Relaxed structures from a DFT study of Ru(cyclo[C(CHCH3)CHCHCHCH]) adsorbed on Al-terminated RuAl(100)

They can include metastable forms and reference structures, such as a clean host or a free molecule. Learned potentials proposed many of the starting structures, and made any amorphous part.

A slab (Al48C7H8Ru37), relaxed in rev-vdW-DF2 with the first 48 atoms held:
100
Lattice="10.7907 0 0 -4.1503 9.9606 0 0 0 25" pbc="T T F"
Al 0 0 6
Al 4.15 0.83 6
Al 8.3 1.66 6
Al 1.66 2.49 6
Al 5.81 3.32 6
Al -0.83 4.15 6
Al 3.32 4.98 6
Al 7.471 5.81 6
Al 0.83 6.64 6
Al 4.98 7.471 6
Al -1.66 8.3 6
Al 2.49 9.131 6
Ru 2.075 0.415 7.496
Ru 6.225 1.245 7.496
Ru -0.415 2.075 7.496
Ru 3.735 2.905 7.496
Ru 7.886 3.735 7.496
Ru 1.245 4.565 7.496
Ru 5.395 5.395 7.496
Ru -1.245 6.225 7.496
Ru 2.905 7.056 7.496
Ru 7.055 7.886 7.496
Ru 0.415 8.716 7.496
Ru 4.565 9.546 7.496
Al 0 0 8.993
Al 4.15 0.83 8.993
Al 8.3 1.66 8.993
Al 1.66 2.49 8.993
Al 5.81 3.32 8.993
Al -0.83 4.15 8.993
Al 3.32 4.98 8.993
Al 7.471 5.81 8.993
Al 0.83 6.64 8.993
Al 4.98 7.471 8.993
Al -1.66 8.3 8.993
Al 2.49 9.131 8.993
Ru 2.075 0.415 10.489
Ru 6.225 1.245 10.489
Ru -0.415 2.075 10.489
Ru 3.735 2.905 10.489
Ru 7.886 3.735 10.489
Ru 1.245 4.565 10.489
Ru 5.395 5.395 10.489
Ru -1.245 6.225 10.489
Ru 2.905 7.056 10.489
Ru 7.055 7.886 10.489
Ru 0.415 8.716 10.489
Ru 4.565 9.546 10.489
Al 10.754 0.003 11.972
Al 4.156 0.843 11.958
Al 8.332 1.665 11.981
Al 1.648 2.53 12.002
Al 5.812 3.321 11.967
Al -0.813 4.146 11.995
Al 3.3 4.978 11.983
Al 7.478 5.807 11.971
Al 0.839 6.607 12
Al 4.981 7.477 11.973
Al -1.667 8.285 11.965
Al 2.496 9.121 11.974
Ru 2.054 0.422 13.43
Ru 0.409 8.714 13.406
Ru 6.252 1.234 13.478
Ru 3.719 2.898 13.522
Ru 7.892 3.734 13.546
Ru 5.396 5.399 13.517
Ru -1.227 6.229 13.515
Ru 2.893 7.059 13.515
Ru 7.068 7.885 13.535
Ru -0.367 2.087 13.584
Ru 4.516 9.532 13.564
Ru 1.248 4.567 13.66
Al 4.154 0.839 14.78
Al 8.32 1.654 14.8
Al 5.788 3.3 14.764
Al -0.83 4.161 14.842
Al 3.338 4.985 14.812
Al 7.482 5.819 14.791
Al 4.972 7.467 14.799
Al 6.634 9.949 14.77
Al -1.65 8.335 14.86
Al 0.812 6.768 15.012
Al 2.387 9.107 14.987
Al 1.771 2.378 15.103
Ru 0.21 8.969 16.325
C 2.227 1.897 17.137
H 3.716 3.495 17.367
C 3.054 0.692 17.487
H 1.209 1.692 17.52
H -2.616 9 17.601
H 2.051 3.997 17.717
C -1.578 9.313 17.722
H 5.128 1.509 17.848
C 2.763 3.162 17.822
C 4.454 0.655 17.873
C -0.554 8.528 18.357
C 0.616 9.343 18.465
H -0.675 7.517 18.736
H 2.958 3.017 18.9
H 1.552 9.074 18.947

A slab (Al48C7H8Ru37), relaxed in rev-vdW-DF2 with the first 48 atoms held:
100
Lattice="10.7907 0 0 -4.1503 9.9606 0 0 0 25" pbc="T T F"
Al 0 0 6
Al 4.15 0.83 6
Al 8.3 1.66 6
Al 1.66 2.49 6
Al 5.81 3.32 6
Al -0.83 4.15 6
Al 3.32 4.98 6
Al 7.471 5.81 6
Al 0.83 6.64 6
Al 4.98 7.471 6
Al -1.66 8.3 6
Al 2.49 9.131 6
Ru 2.075 0.415 7.496
Ru 6.225 1.245 7.496
Ru -0.415 2.075 7.496
Ru 3.735 2.905 7.496
Ru 7.886 3.735 7.496
Ru 1.245 4.565 7.496
Ru 5.395 5.395 7.496
Ru -1.245 6.225 7.496
Ru 2.905 7.056 7.496
Ru 7.055 7.886 7.496
Ru 0.415 8.716 7.496
Ru 4.565 9.546 7.496
Al 0 0 8.993
Al 4.15 0.83 8.993
Al 8.3 1.66 8.993
Al 1.66 2.49 8.993
Al 5.81 3.32 8.993
Al -0.83 4.15 8.993
Al 3.32 4.98 8.993
Al 7.471 5.81 8.993
Al 0.83 6.64 8.993
Al 4.98 7.471 8.993
Al -1.66 8.3 8.993
Al 2.49 9.131 8.993
Ru 2.075 0.415 10.489
Ru 6.225 1.245 10.489
Ru -0.415 2.075 10.489
Ru 3.735 2.905 10.489
Ru 7.886 3.735 10.489
Ru 1.245 4.565 10.489
Ru 5.395 5.395 10.489
Ru -1.245 6.225 10.489
Ru 2.905 7.056 10.489
Ru 7.055 7.886 10.489
Ru 0.415 8.716 10.489
Ru 4.565 9.546 10.489
Al 0.002 0.018 11.972
Al 4.146 0.824 11.968
Al 8.303 1.662 11.965
Al 1.652 2.506 11.989
Al 5.819 3.321 11.964
Al -0.815 4.154 11.987
Al 3.294 4.974 11.989
Al 7.478 5.813 11.959
Al 0.827 6.619 11.992
Al 4.978 7.471 11.961
Al -1.652 8.295 11.974
Al 2.486 9.127 11.966
Ru 2.078 0.426 13.545
Ru 6.221 1.239 13.524
Ru -0.422 2.112 13.527
Ru 3.736 2.905 13.495
Ru 7.909 3.743 13.522
Ru 5.4 5.4 13.514
Ru -1.241 6.19 13.53
Ru 2.901 7.049 13.506
Ru 7.055 7.9 13.516
Ru 0.42 8.701 13.542
Ru 4.56 9.544 13.521
Ru 1.223 4.558 13.611
Al -0.01 0.032 14.782
Al 4.15 0.836 14.793
Al 8.303 1.662 14.773
Al 5.831 3.32 14.766
Al 7.47 5.824 14.767
Al 4.983 7.475 14.782
Al -1.661 8.275 14.779
Al 2.492 9.118 14.794
Al 1.65 2.454 14.908
Al 3.436 4.991 14.892
Al 0.796 6.669 14.915
Al -0.95 4.131 15.154
Ru 1.432 4.599 16.244
C -1.397 4.063 17.308
H 7.352 4.805 17.296
H -2.209 6.088 17.442
H 9.076 3.021 17.483
C 8.33 5.055 17.746
H 0.826 2.225 17.934
C -0.058 4.295 17.857
C 0.987 3.301 17.982
C 0.575 5.58 18.054
H 0.065 6.541 18.062
C 2.23 3.965 18.229
C 1.976 5.375 18.267
H 3.191 3.483 18.392
H 2.711 6.152 18.463
H 8.182 5.072 18.843

A slab (Al48C7H8Ru37), relaxed in rev-vdW-DF2 with the first 48 atoms held:
100
Lattice="10.7907 0 0 -4.1503 9.9606 0 0 0 25" pbc="T T F"
Al 0 0 6
Al 4.15 0.83 6
Al 8.3 1.66 6
Al 1.66 2.49 6
Al 5.81 3.32 6
Al -0.83 4.15 6
Al 3.32 4.98 6
Al 7.471 5.81 6
Al 0.83 6.64 6
Al 4.98 7.471 6
Al -1.66 8.3 6
Al 2.49 9.131 6
Ru 2.075 0.415 7.496
Ru 6.225 1.245 7.496
Ru -0.415 2.075 7.496
Ru 3.735 2.905 7.496
Ru 7.886 3.735 7.496
Ru 1.245 4.565 7.496
Ru 5.395 5.395 7.496
Ru -1.245 6.225 7.496
Ru 2.905 7.056 7.496
Ru 7.055 7.886 7.496
Ru 0.415 8.716 7.496
Ru 4.565 9.546 7.496
Al 0 0 8.993
Al 4.15 0.83 8.993
Al 8.3 1.66 8.993
Al 1.66 2.49 8.993
Al 5.81 3.32 8.993
Al -0.83 4.15 8.993
Al 3.32 4.98 8.993
Al 7.471 5.81 8.993
Al 0.83 6.64 8.993
Al 4.98 7.471 8.993
Al -1.66 8.3 8.993
Al 2.49 9.131 8.993
Ru 2.075 0.415 10.489
Ru 6.225 1.245 10.489
Ru -0.415 2.075 10.489
Ru 3.735 2.905 10.489
Ru 7.886 3.735 10.489
Ru 1.245 4.565 10.489
Ru 5.395 5.395 10.489
Ru -1.245 6.225 10.489
Ru 2.905 7.056 10.489
Ru 7.055 7.886 10.489
Ru 0.415 8.716 10.489
Ru 4.565 9.546 10.489
Al 0.003 0.017 11.982
Al 4.143 0.834 11.97
Al 8.308 1.655 11.969
Al 1.658 2.475 11.981
Al 5.803 3.325 11.97
Al -0.822 4.136 11.976
Al 3.333 4.989 11.983
Al 7.455 5.814 11.974
Al 0.848 6.638 11.976
Al 4.965 7.462 11.982
Al -1.669 8.314 11.974
Al 2.497 9.126 11.97
Ru -1.241 6.224 13.411
Ru 6.226 1.246 13.53
Ru 3.741 2.901 13.526
Ru 7.885 3.735 13.484
Ru 1.24 4.567 13.511
Ru 7.052 7.886 13.509
Ru 0.416 8.716 13.485
Ru 4.559 9.55 13.524
Ru 2.08 0.387 13.572
Ru -0.422 2.107 13.57
Ru 5.424 5.402 13.571
Ru 2.876 7.05 13.573
Al 4.153 0.812 14.797
Al 8.299 1.678 14.796
Al 1.663 2.498 14.79
Al 5.828 3.325 14.797
Al 3.314 4.973 14.794
Al 4.985 7.478 14.799
Al 2.473 9.128 14.797
Al 6.634 9.956 14.796
Al -0.867 4.231 14.926
Al 7.56 5.812 14.887
Al 0.749 6.638 14.915
Al -1.631 8.219 14.88
Ru -1.237 6.238 16.471
H 1.361 3.548 17.302
H -2.665 8.681 17.799
H 1.395 6.009 17.942
H 6.798 6.339 17.94
C 0.499 5.383 18.016
C -2.206 7.71 17.983
C 7.874 6.457 18.058
H -0.171 3.325 18.184
C 0.754 3.916 18.15
C -0.838 7.474 18.261
H -0.043 8.216 18.302
C -2 5.428 18.39
H 8.55 4.379 18.541
C -0.669 6.035 18.479
H 1.339 3.706 19.064

A slab (Al48C7H8Ru37), relaxed in rev-vdW-DF2 with the first 48 atoms held:
100
Lattice="10.7907 0 0 -4.1503 9.9606 0 0 0 25" pbc="T T F"
Al 0 0 6
Al 4.15 0.83 6
Al 8.3 1.66 6
Al 1.66 2.49 6
Al 5.81 3.32 6
Al -0.83 4.15 6
Al 3.32 4.98 6
Al 7.471 5.81 6
Al 0.83 6.64 6
Al 4.98 7.471 6
Al -1.66 8.3 6
Al 2.49 9.131 6
Ru 2.075 0.415 7.496
Ru 6.225 1.245 7.496
Ru -0.415 2.075 7.496
Ru 3.735 2.905 7.496
Ru 7.886 3.735 7.496
Ru 1.245 4.565 7.496
Ru 5.395 5.395 7.496
Ru -1.245 6.225 7.496
Ru 2.905 7.056 7.496
Ru 7.055 7.886 7.496
Ru 0.415 8.716 7.496
Ru 4.565 9.546 7.496
Al 0 0 8.993
Al 4.15 0.83 8.993
Al 8.3 1.66 8.993
Al 1.66 2.49 8.993
Al 5.81 3.32 8.993
Al -0.83 4.15 8.993
Al 3.32 4.98 8.993
Al 7.471 5.81 8.993
Al 0.83 6.64 8.993
Al 4.98 7.471 8.993
Al -1.66 8.3 8.993
Al 2.49 9.131 8.993
Ru 2.075 0.415 10.489
Ru 6.225 1.245 10.489
Ru -0.415 2.075 10.489
Ru 3.735 2.905 10.489
Ru 7.886 3.735 10.489
Ru 1.245 4.565 10.489
Ru 5.395 5.395 10.489
Ru -1.245 6.225 10.489
Ru 2.905 7.056 10.489
Ru 7.055 7.886 10.489
Ru 0.415 8.716 10.489
Ru 4.565 9.546 10.489
Al 10.776 0.003 11.975
Al 4.169 0.828 11.975
Al 8.286 1.651 11.982
Al 1.651 2.504 11.973
Al 5.818 3.316 11.969
Al -0.827 4.168 11.982
Al 3.313 4.985 11.97
Al 7.478 5.806 11.97
Al 0.828 6.626 11.981
Al 4.974 7.476 11.97
Al -1.652 8.286 11.976
Al 2.503 9.139 11.983
Ru 2.08 0.414 13.411
Ru -0.418 2.076 13.51
Ru 3.737 2.907 13.484
Ru 7.88 3.74 13.524
Ru 5.396 5.397 13.53
Ru 2.912 7.052 13.526
Ru 7.056 7.887 13.485
Ru 0.411 8.717 13.51
Ru 6.198 1.241 13.572
Ru 1.251 4.538 13.571
Ru -1.252 6.258 13.57
Ru 4.596 9.553 13.572
Al 8.306 1.669 14.8
Al 5.794 3.318 14.797
Al -0.836 4.147 14.795
Al 3.324 4.963 14.797
Al 7.47 5.829 14.796
Al 0.834 6.649 14.791
Al 4.998 7.476 14.797
Al 2.485 9.123 14.793
Al 0.093 0.003 14.893
Al 4.073 0.828 14.908
Al 1.689 2.411 14.877
Al -1.697 8.383 14.931
Ru 2.094 0.438 16.471
H 0.561 7.728 17.291
H 0.697 2.908 17.787
H 4.759 0.238 17.893
H 10.163 0.57 17.995
C 1.159 1.941 17.977
C -0.286 9.574 17.994
C 0.45 0.69 18.09
C -0.028 8.11 18.146
C 2.533 1.708 18.229
H 3.329 2.45 18.238
H -0.953 7.52 18.207
C -2.777 9.626 18.421
C 2.706 0.273 18.47
H -3.015 8.581 18.598
H 0.575 7.913 19.051
